Relaxed structures from a DFT study of gaseous InCp; name: (cyclopentadienyl)indium

They can include metastable forms and fragments. An ion may have rearranged or come apart. Learned potentials proposed many of the starting structures.

The cation of InCp (5 C, 5 H and 1 In atoms, charge +1, doublet), relaxed in ωB97X-D3(BJ):
11
pbc="F F F"
In -1.748 0.259 -1.723
C -0.32 -1.05 0.53
C 0.674 -0.909 -0.513
C 0.976 0.425 -0.613
C 0.131 1.164 0.36
C -0.668 0.253 1.018
H -0.716 -1.989 0.898
H 1.14 -1.723 -1.05
H 1.722 0.876 -1.254
H 0.174 2.232 0.532
H -1.365 0.462 1.816

The anion of InCp (5 C, 5 H and 1 In atoms, charge -1, doublet), relaxed in ωB97X-D3(BJ):
11
pbc="F F F"
In 0.08 -1.287 2.057
C -0.208 1.206 0.289
C -1.191 0.339 -0.218
C -0.547 -0.825 -0.708
C 0.848 -0.661 -0.518
C 1.058 0.589 0.118
H -0.387 2.16 0.767
H -2.26 0.51 -0.197
H -1.028 -1.673 -1.179
H 1.617 -1.368 -0.801
H 2.018 1.009 0.389
